Relaxed structures: Fd-3m Ca2Ta2O7(110) on F-43m SiC(110)

1 cell of Ca2Ta2O7(110) on 6 of SiC(110), with [1-10] along [1-1-1]; the film is strained by +2.3% and +2.3% in the plane and −1.2% along its normal. The learned potential PET-MAD placed the film on the substrate, for up to three pairs of terminations. DFT then relaxed up to 6 Å on each side of the interface, with the rest of the substrate held and the rest of the film rigid, and the same atoms of each slab alone.

The interface (72 C, 20 Ca, 70 O, 72 Si and 20 Ta atoms), relaxed in r2SCAN+rVV10:
254
Lattice="6.1523 4.3503 0 -6.1523 8.7007 0 0 0 51.2" pbc="T T F"
C -0.002 1.129 6.786
C -3.079 5.479 6.786
C -0.002 5.479 6.786
C 3.074 5.479 6.786
C -3.079 9.83 6.786
C -0.002 9.83 6.786
Si 1.534 1.952 7.023
Si -1.542 6.303 7.023
Si 1.534 6.303 7.023
Si 4.61 6.303 7.023
Si -1.542 10.653 7.023
Si 1.534 10.653 7.023
Si -0.001 0.003 8.255
C -1.54 3.291 8.293
C 1.536 3.291 8.293
C 4.612 3.291 8.293
Si -3.077 4.353 8.255
Si -0.001 4.353 8.255
Si 3.075 4.353 8.255
C -4.616 7.641 8.293
C -1.54 7.641 8.293
C 1.536 7.641 8.293
Si -3.077 8.703 8.255
Si -0.001 8.703 8.255
C -0.002 1.084 9.837
C -3.078 5.435 9.837
C -0.002 5.435 9.837
C 3.075 5.435 9.837
C -3.078 9.785 9.837
C -0.002 9.785 9.837
Si 1.537 2.173 9.863
Si -1.539 6.523 9.863
Si 1.537 6.523 9.863
Si 4.613 6.523 9.863
Si -1.539 10.873 9.863
Si 1.537 10.873 9.863
Si -0.001 0.002 11.378
C -1.54 3.267 11.382
C 1.536 3.267 11.382
C 4.613 3.267 11.382
Si -3.077 4.353 11.378
Si -0.001 4.353 11.378
Si 3.075 4.353 11.378
C -4.616 7.617 11.382
C -1.54 7.617 11.382
C 1.536 7.617 11.382
Si -3.077 8.703 11.378
Si -0.001 8.703 11.378
C 0 1.088 12.916
Si -1.538 2.175 12.916
Si 1.538 2.175 12.916
C -3.076 5.438 12.916
C 0 5.438 12.916
C 3.076 5.438 12.916
Si -4.614 6.526 12.916
Si -1.538 6.525 12.916
Si 1.538 6.525 12.916
C -3.076 9.788 12.916
C 0 9.788 12.916
Si -1.538 10.876 12.916
Si 0 0 14.454
C -1.538 3.263 14.454
C 1.538 3.263 14.454
C 4.614 3.263 14.454
Si -3.076 4.35 14.454
Si 0 4.35 14.454
Si 3.076 4.35 14.454
C -4.614 7.613 14.454
C -1.538 7.613 14.454
C 1.538 7.613 14.454
Si -3.076 8.701 14.454
Si 0 8.701 14.454
C 0 1.088 15.992
Si -1.538 2.175 15.992
Si 1.538 2.175 15.992
C -3.076 5.438 15.992
C 0 5.438 15.992
C 3.076 5.438 15.992
Si -4.614 6.526 15.992
Si -1.538 6.525 15.992
Si 1.538 6.525 15.992
C -3.076 9.788 15.992
C 0 9.788 15.992
Si -1.538 10.876 15.992
Si 0 0 17.53
C -1.538 3.263 17.53
C 1.538 3.263 17.53
C 4.614 3.263 17.53
Si -3.076 4.35 17.53
Si 0 4.35 17.53
Si 3.076 4.35 17.53
C -4.614 7.613 17.53
C -1.538 7.613 17.53
C 1.538 7.613 17.53
Si -3.076 8.701 17.53
Si 0 8.701 17.53
C 0 1.085 19.079
Si 1.537 2.174 19.081
C -3.079 5.445 19.069
C -0.002 5.444 19.062
C 3.075 5.433 19.066
Si -4.62 6.538 19.083
Si -1.542 6.535 19.073
Si 1.543 6.523 19.065
Si 4.614 6.516 19.065
C -3.076 9.791 19.073
C 0.002 9.791 19.068
Si -1.537 10.883 19.078
C -1.543 3.264 20.607
C 1.537 3.252 20.627
Si 0.005 4.336 20.568
Si 3.083 4.334 20.602
Si 6.151 4.35 20.637
C -4.616 7.608 20.629
C -1.542 7.612 20.614
C 1.539 7.593 20.606
Si -3.086 8.705 20.611
Si 0.005 8.694 20.592
Si 3.064 8.695 20.583
C -1.534 11.952 20.612
C 3.085 5.427 22.141
C -0.016 5.461 22.123
Si 4.612 6.478 22.125
C 0.007 9.807 22.148
C 0 1.097 22.196
Si 1.527 2.181 22.232
C -3.08 5.47 22.152
Si -1.544 6.537 22.189
Si 1.556 6.499 22.178
Si -4.631 6.561 22.238
C -3.075 9.819 22.182
Si -1.524 10.886 22.21
Si 0.016 4.158 23.381
Si -0.014 8.497 23.426
Si 3.025 8.519 23.419
Si -3.084 8.49 23.47
Si 3.175 4.227 23.606
C -1.556 3.285 23.703
C 1.549 3.352 23.727
C -1.533 7.62 23.69
C 1.521 7.628 23.658
C -4.621 7.663 23.721
C -1.5 11.922 23.674
Si -0.025 12.974 23.733
O 3.33 5.192 24.974
O -0.181 1.001 25.071
Ta 4.561 6.52 25.634
Ca 1.496 4.452 26.126
O -0.907 4.049 26.291
O 2.777 7.085 26.329
O -1.127 1.674 27.527
O 0.466 6.051 27.537
Ca -1.408 11.679 27.464
O 2.375 3.211 27.634
O -1.999 9.344 27.566
Ca -4.449 9.6 27.583
O -3.258 4.844 27.81
Ta -1.363 5.161 27.81
Ta 1.799 7.485 27.858
O 0.664 12.094 27.892
O 0.493 8.524 28.835
O -1.757 6.748 28.878
O -0.893 3.994 29.14
O 2.771 6.634 29.16
Ta -1.477 8.68 29.185
Ca -4.507 6.431 29.327
Ta -1.287 1.889 29.433
Ca 1.77 4.105 29.605
O 0.571 1.767 29.8
O 4.337 4.466 29.817
O -3.363 8.825 29.838
O -1.035 10.517 29.839
O -1.761 2.582 31.207
O 2.814 2.607 31.248
O -3.679 5.298 31.221
O -1.007 8.041 31.209
O 0.904 5.348 31.269
Ca -1.391 5.424 31.293
Ca 1.647 7.519 31.344
O -5.614 8.009 31.262
Ta -4.42 9.612 31.255
Ta -1.351 11.777 31.251
O 0.555 1.762 32.614
O 4.375 4.466 32.613
O -3.31 8.815 32.612
O -0.979 10.463 32.618
Ta -1.372 2.017 33.035
Ca 1.692 4.208 33.041
Ca -4.448 6.372 33.042
Ta -1.379 8.557 33.039
O -0.977 3.936 33.458
O -1.776 6.642 33.46
O 2.842 6.64 33.458
O 0.557 8.289 33.458
Ta -1.376 5.285 34.85
O -0.959 1.435 34.857
O 2.481 3.1 34.856
O -3.321 4.774 34.852
O 0.564 5.805 34.856
O -5.235 7.483 34.857
Ta 1.702 7.463 34.851
O -1.802 9.139 34.856
Ca -4.452 9.639 34.854
Ca -1.377 11.827 34.854
O -0.979 3.938 36.256
O -1.778 6.642 36.251
O 2.842 6.639 36.251
O 0.555 8.287 36.252
Ta -1.379 2.031 36.678
Ca 1.704 4.197 36.681
Ca -4.46 6.383 36.679
Ta -1.372 8.543 36.674
O 0.557 1.763 37.096
O 4.377 4.467 37.098
O -3.311 8.815 37.096
O -0.977 10.462 37.096
O -1.802 2.614 38.494
O 2.831 2.599 38.491
O -3.671 5.275 38.494
Ca -1.377 5.302 38.492
O 0.917 5.308 38.495
Ca 1.701 7.464 38.492
O -5.588 7.98 38.495
O -0.959 7.96 38.495
Ta -4.45 9.638 38.489
Ta -1.376 11.81 38.488
O 0.556 1.822 39.894
O 4.324 4.483 39.897
O -3.359 8.85 39.878
O -0.998 10.518 39.878
Ta -1.31 1.93 40.224
Ca 1.75 4.125 40.187
Ca -4.496 6.435 40.416
Ta -1.464 8.675 40.542
O -0.922 3.97 40.641
O 2.79 6.591 40.645
O -1.849 6.765 40.985
O 0.462 8.394 40.983
O -5.435 7.766 41.91
O -3.315 4.758 41.961
Ta -1.379 5.156 41.996
Ta 1.822 7.418 41.998
O -1.052 1.576 42.099
O 2.389 3.227 42.114
O -1.986 9.417 42.132
Ca -4.427 9.673 42.189
Ca -1.415 11.806 42.191
O 0.457 5.951 42.275
O -1.206 4.175 43.591
O 2.685 6.916 43.59
Ca 1.665 4.273 43.815
Ta -1.389 2.052 43.886
O 0.365 2.175 44.41
O 4.069 4.782 44.399

The strained slab of Fd-3m Ca2Ta2O7(110) alone (20 Ca, 70 O and 20 Ta atoms), relaxed in r2SCAN+rVV10:
110
Lattice="6.1523 4.3503 0 -6.1523 8.7007 0 0 0 33.6" pbc="T T F"
O 0.375 2.114 7.276
O 4.074 4.733 7.271
Ta -1.391 2.01 7.768
Ca 1.641 4.251 7.832
O -1.191 4.126 8.052
O 2.698 6.876 8.053
O 0.452 5.929 9.35
Ca -4.497 9.682 9.44
Ca -1.437 11.845 9.442
O 2.355 3.239 9.541
O -2.02 9.425 9.452
O -1.059 1.536 9.55
Ta -1.379 5.123 9.636
Ta 1.822 7.387 9.636
O -3.313 4.727 9.674
O -5.45 7.75 9.707
O -1.86 6.754 10.614
O 0.443 8.384 10.613
O -0.925 3.952 10.989
O 2.774 6.568 10.991
Ta -1.484 8.666 11.015
Ca -4.496 6.402 11.142
Ta -1.317 1.904 11.435
Ca 1.73 4.12 11.483
O -3.366 8.814 11.725
O -0.998 10.489 11.727
O 0.547 1.778 11.753
O 4.334 4.455 11.755
O -1.825 2.622 13.136
O 2.822 2.576 13.143
O -3.705 5.283 13.09
O -1.02 8.009 13.09
Ta -4.413 9.57 13.145
Ta -1.355 11.731 13.146
O 0.876 5.33 13.17
Ca -1.419 5.401 13.194
Ca 1.581 7.516 13.196
O -5.619 7.988 13.158
O 0.553 1.729 14.516
O 4.373 4.433 14.515
O -3.312 8.782 14.515
O -0.981 10.43 14.52
Ta -1.374 1.984 14.938
Ca 1.691 4.175 14.944
Ca -4.45 6.339 14.945
Ta -1.38 8.524 14.942
O -0.979 3.903 15.36
O -1.777 6.609 15.362
O 2.84 6.607 15.36
O 0.555 8.255 15.36
O -0.96 1.402 16.759
O 2.479 3.067 16.758
O -3.323 4.741 16.755
Ta -1.378 5.252 16.752
O 0.563 5.772 16.759
O -5.237 7.45 16.759
Ta 1.7 7.43 16.753
O -1.804 9.106 16.759
Ca -4.453 9.606 16.756
Ca -1.378 11.794 16.756
O -0.981 3.905 18.158
O -1.779 6.609 18.153
O 2.841 6.606 18.153
O 0.553 8.254 18.154
Ta -1.38 1.998 18.58
Ca 1.702 4.164 18.583
Ca -4.462 6.35 18.582
Ta -1.374 8.51 18.576
O 0.555 1.73 18.998
O 4.375 4.434 19
O -3.313 8.782 18.998
O -0.979 10.428 18.998
O -1.804 2.581 20.397
O 2.829 2.566 20.393
O -3.673 5.242 20.396
Ca -1.378 5.269 20.394
O 0.915 5.275 20.397
Ca 1.699 7.431 20.395
O -5.59 7.947 20.397
O -0.96 7.927 20.398
Ta -4.452 9.605 20.391
Ta -1.378 11.777 20.39
O 0.554 1.789 21.796
O 4.323 4.45 21.799
O -3.361 8.817 21.78
O -1 10.485 21.78
Ta -1.312 1.897 22.126
Ca 1.748 4.092 22.089
Ca -4.498 6.402 22.318
Ta -1.466 8.642 22.444
O -0.924 3.937 22.543
O 2.788 6.558 22.547
O -1.851 6.732 22.887
O 0.46 8.361 22.885
O -5.437 7.733 23.812
O -3.317 4.725 23.863
Ta -1.381 5.122 23.898
Ta 1.82 7.385 23.9
O -1.054 1.543 24.001
O 2.387 3.194 24.016
O -1.988 9.384 24.034
Ca -4.429 9.64 24.091
Ca -1.417 11.773 24.093
O 0.455 5.918 24.177
O -1.207 4.141 25.493
O 2.683 6.882 25.492
Ca 1.663 4.239 25.717
Ta -1.391 2.019 25.788
O 0.363 2.142 26.312
O 4.067 4.749 26.301
